Relaxed surfaces of NiV2O6 (Pmma)

Miller indices refer to the conventional cell with roughly a = 9.7 Å, b = 3.4 Å, c = 7.1 Å. A slab's termination, or an adsorbate's site, needn't be the most stable one. Unless it was free, the lattice is the bulk crystal's, which may come from another functional.

A (201) slab (4 Ni, 24 O and 8 V atoms, net moment 8 μB), relaxed in r2SCAN:
36
Lattice="3.4998 0 0 0 16.809 0 0 0 23.8487" pbc="T T F"
O 1.75 16.682 7.53
O 0 9.694 8.095
V 1.75 16.702 9.098
O 0 7.419 9.439
O 0 0.281 9.633
O 0 3.832 9.561
V 0 9.106 9.552
O 1.75 1.834 9.704
O 1.75 15.024 9.663
Ni 0 5.653 9.952
V 0 2.276 10.168
O 1.75 9.403 10.224
Ni 0 14.065 10.213
O 1.75 12.688 10.442
O 0 10.758 10.874
O 1.75 5.644 11.004
V 1.75 11.164 11.135
O 0 2.395 11.8
O 0 14.541 12.048
V 1.75 5.773 12.714
O 1.75 11.292 12.845
O 0 6.178 12.975
O 1.75 4.248 13.407
Ni 0 2.871 13.635
O 1.75 7.534 13.625
V 0 14.66 13.68
Ni 0 11.283 13.897
O 1.75 15.102 14.145
O 1.75 1.912 14.186
O 0 16.655 14.216
V 0 7.83 14.296
O 0 13.104 14.288
O 0 9.517 14.409
V 1.75 0.234 14.75
O 0 7.242 15.754
O 1.75 0.255 16.319

A (201) slab with OH added as an adsorbate (1 H, 8 Ni, 49 O and 16 V atoms, net moment 15 μB), relaxed in r2SCAN with the first 42 atoms held:
74
Lattice="6.9996 0 0 0 16.809 0 0 0 23.8487" pbc="T T F"
O 1.75 16.682 6.28
O 5.25 16.682 6.28
O 0 9.694 6.845
O 3.5 9.694 6.845
V 1.75 16.702 7.848
V 5.25 16.702 7.848
O 0 7.419 8.189
O 3.5 7.419 8.189
O 0 3.832 8.311
O 3.5 3.832 8.311
V 0 9.106 8.302
V 3.5 9.106 8.302
O 0 0.281 8.383
O 3.5 0.281 8.383
O 1.75 15.024 8.413
O 5.25 15.024 8.413
O 1.75 1.834 8.454
O 5.25 1.834 8.454
Ni 0 5.653 8.702
Ni 3.5 5.653 8.702
V 0 2.276 8.918
V 3.5 2.276 8.918
O 1.75 9.403 8.974
O 5.25 9.403 8.974
Ni 0 14.065 8.963
Ni 3.5 14.065 8.963
O 1.75 12.688 9.192
O 5.25 12.688 9.192
O 0 10.758 9.624
O 3.5 10.758 9.624
O 1.75 5.644 9.754
O 5.25 5.644 9.754
V 1.75 11.164 9.885
V 5.25 11.164 9.885
O 0 2.395 10.55
O 3.5 2.395 10.55
O 0 14.541 10.798
O 3.5 14.541 10.798
V 1.75 5.773 11.464
V 5.25 5.773 11.464
O 1.75 11.292 11.595
O 5.25 11.292 11.595
O 3.48 6.371 11.582
O 6.997 5.986 11.81
O 1.933 4.245 12.153
O 4.922 4.313 12.162
O 3.539 9.511 12.286
Ni 0.231 2.71 12.388
Ni 3.522 2.926 12.369
V 0.076 14.617 12.44
V 3.595 14.623 12.421
O 5.286 7.428 12.532
O 1.693 7.459 12.477
Ni 3.558 11.266 12.632
O 5.465 1.903 12.913
V 3.493 7.939 12.875
O 1.871 15.052 12.915
O 5.338 15.069 12.913
O 3.614 16.65 12.917
O 1.878 1.868 12.97
O 3.661 13.037 12.98
O 0.123 16.598 12.996
Ni 0.566 11.236 13.111
O 0.157 13.084 13.073
V 0 7.773 13.226
O 0.06 9.448 13.366
V 1.878 0.161 13.513
V 5.356 0.238 13.476
O 2.334 11.105 14.039
H 2.424 10.207 14.399
O 3.432 7.975 14.456
O 0.023 7.154 14.673
O 5.319 0.275 15.045
O 1.921 0.169 15.08

A (201) slab (8 Ni, 48 O and 16 V atoms, net moment 16 μB), relaxed in r2SCAN with the first 42 atoms held:
72
Lattice="6.9996 0 0 0 16.809 0 0 0 23.8487" pbc="T T F"
O 1.75 16.682 6.28
O 5.25 16.682 6.28
O 0 9.694 6.845
O 3.5 9.694 6.845
V 1.75 16.702 7.848
V 5.25 16.702 7.848
O 0 7.419 8.189
O 3.5 7.419 8.189
O 0 3.832 8.311
O 3.5 3.832 8.311
V 0 9.106 8.302
V 3.5 9.106 8.302
O 0 0.281 8.383
O 3.5 0.281 8.383
O 1.75 15.024 8.413
O 5.25 15.024 8.413
O 1.75 1.834 8.454
O 5.25 1.834 8.454
Ni 0 5.653 8.702
Ni 3.5 5.653 8.702
V 0 2.276 8.918
V 3.5 2.276 8.918
O 1.75 9.403 8.974
O 5.25 9.403 8.974
Ni 0 14.065 8.963
Ni 3.5 14.065 8.963
O 1.75 12.688 9.192
O 5.25 12.688 9.192
O 0 10.758 9.624
O 3.5 10.758 9.624
O 1.75 5.644 9.754
O 5.25 5.644 9.754
V 1.75 11.164 9.885
V 5.25 11.164 9.885
O 0 2.395 10.55
O 3.5 2.395 10.55
O 0 14.541 10.798
O 3.5 14.541 10.798
V 1.75 5.773 11.464
V 5.25 5.773 11.464
O 1.75 11.292 11.595
O 5.25 11.292 11.595
O 3.467 6.34 11.594
O 6.989 5.999 11.838
O 1.904 4.241 12.151
O 4.927 4.311 12.166
Ni 0.192 2.742 12.391
Ni 3.509 2.936 12.375
O 1.684 7.53 12.377
O 5.267 7.527 12.364
V 0.037 14.654 12.432
V 3.549 14.656 12.429
Ni 3.504 11.285 12.638
Ni 0.001 11.269 12.653
O 5.413 1.925 12.914
O 1.804 15.085 12.908
O 5.298 15.11 12.892
O 3.558 16.665 12.947
O 1.84 1.89 12.977
V 3.476 7.827 12.991
O 0.032 13.097 13.033
O 3.556 13.102 13.035
O 0.069 16.638 12.989
V 6.974 7.826 13.095
O 3.481 9.512 13.117
O 6.976 9.516 13.209
V 1.817 0.19 13.526
V 5.303 0.263 13.484
O 3.481 7.215 14.439
O 6.966 7.248 14.556
O 1.843 0.193 15.093
O 5.283 0.297 15.053

A (201) slab (8 Ni, 48 O and 16 V atoms, net moment 16 μB), relaxed in HSE06+D4 with the first 42 atoms held:
72
Lattice="6.9996 0 0 0 16.809 0 0 0 23.8487" pbc="T T F"
O 1.75 16.682 6.28
O 5.25 16.682 6.28
O 0 9.694 6.845
O 3.5 9.694 6.845
V 1.75 16.702 7.848
V 5.25 16.702 7.848
O 0 7.419 8.189
O 3.5 7.419 8.189
O 0 3.832 8.311
O 3.5 3.832 8.311
V 0 9.106 8.302
V 3.5 9.106 8.302
O 0 0.281 8.383
O 3.5 0.281 8.383
O 1.75 15.024 8.413
O 5.25 15.024 8.413
O 1.75 1.834 8.454
O 5.25 1.834 8.454
Ni 0 5.653 8.702
Ni 3.5 5.653 8.702
V 0 2.276 8.918
V 3.5 2.276 8.918
O 1.75 9.403 8.974
O 5.25 9.403 8.974
Ni 0 14.065 8.963
Ni 3.5 14.065 8.963
O 1.75 12.688 9.192
O 5.25 12.688 9.192
O 0 10.758 9.624
O 3.5 10.758 9.624
O 1.75 5.644 9.754
O 5.25 5.644 9.754
V 1.75 11.164 9.885
V 5.25 11.164 9.885
O 0 2.395 10.55
O 3.5 2.395 10.55
O 0 14.541 10.798
O 3.5 14.541 10.798
V 1.75 5.773 11.464
V 5.25 5.773 11.464
O 1.75 11.292 11.595
O 5.25 11.292 11.595
O 3.494 6.345 11.576
O 6.998 6.011 11.801
O 1.981 4.305 12.165
O 4.996 4.315 12.167
Ni 0.026 2.669 12.42
Ni 3.502 2.921 12.395
O 1.707 7.491 12.374
O 5.285 7.489 12.374
V 0.006 14.66 12.41
V 3.508 14.662 12.408
Ni 0.001 11.272 12.648
Ni 3.5 11.286 12.634
O 1.759 15.104 12.848
O 5.256 15.108 12.846
O 5.289 1.871 12.94
O 1.744 1.868 12.951
V 3.495 7.811 12.966
O 3.496 9.479 13.041
O 0.005 13.128 13.019
O 3.508 13.133 13.024
O 0.011 16.618 12.984
O 3.508 16.635 12.955
V 6.995 7.808 13.068
O 6.995 9.478 13.135
V 1.767 0.192 13.492
V 5.252 0.201 13.487
O 3.495 7.237 14.412
O 6.996 7.262 14.524
O 1.782 0.192 15.042
O 5.237 0.207 15.038

A (201) slab with OH added as an adsorbate (1 H, 8 Ni, 49 O and 16 V atoms, net moment 15 μB), relaxed in HSE06+D4 with the first 42 atoms held:
74
Lattice="6.9996 0 0 0 16.809 0 0 0 23.8487" pbc="T T F"
O 1.75 16.682 6.28
O 5.25 16.682 6.28
O 0 9.694 6.845
O 3.5 9.694 6.845
V 1.75 16.702 7.848
V 5.25 16.702 7.848
O 0 7.419 8.189
O 3.5 7.419 8.189
O 0 3.832 8.311
O 3.5 3.832 8.311
V 0 9.106 8.302
V 3.5 9.106 8.302
O 0 0.281 8.383
O 3.5 0.281 8.383
O 1.75 15.024 8.413
O 5.25 15.024 8.413
O 1.75 1.834 8.454
O 5.25 1.834 8.454
Ni 0 5.653 8.702
Ni 3.5 5.653 8.702
V 0 2.276 8.918
V 3.5 2.276 8.918
O 1.75 9.403 8.974
O 5.25 9.403 8.974
Ni 0 14.065 8.963
Ni 3.5 14.065 8.963
O 1.75 12.688 9.192
O 5.25 12.688 9.192
O 0 10.758 9.624
O 3.5 10.758 9.624
O 1.75 5.644 9.754
O 5.25 5.644 9.754
V 1.75 11.164 9.885
V 5.25 11.164 9.885
O 0 2.395 10.55
O 3.5 2.395 10.55
O 0 14.541 10.798
O 3.5 14.541 10.798
V 1.75 5.773 11.464
V 5.25 5.773 11.464
O 1.75 11.292 11.595
O 5.25 11.292 11.595
O 3.5 6.372 11.578
O 0.004 5.987 11.79
O 2.001 4.307 12.163
O 4.966 4.325 12.162
O 3.558 9.509 12.335
Ni 0.099 2.619 12.417
Ni 3.522 2.905 12.39
O 1.706 7.464 12.422
V 0.048 14.623 12.418
V 3.558 14.622 12.399
O 5.302 7.433 12.478
Ni 3.564 11.265 12.644
V 3.508 7.918 12.837
O 5.352 1.851 12.93
O 1.83 15.063 12.861
O 5.299 15.073 12.862
O 3.567 16.617 12.926
O 1.806 1.838 12.95
O 3.626 13.057 12.953
O 0.071 16.58 12.993
Ni 0.548 11.241 13.107
O 0.113 13.116 13.056
V 0.014 7.768 13.169
O 0.059 9.423 13.324
V 1.833 0.15 13.486
V 5.306 0.18 13.474
O 2.35 11.113 14.031
O 3.454 7.861 14.397
H 2.443 10.227 14.406
O 0.043 7.141 14.595
O 1.867 0.153 15.036
O 5.275 0.192 15.024
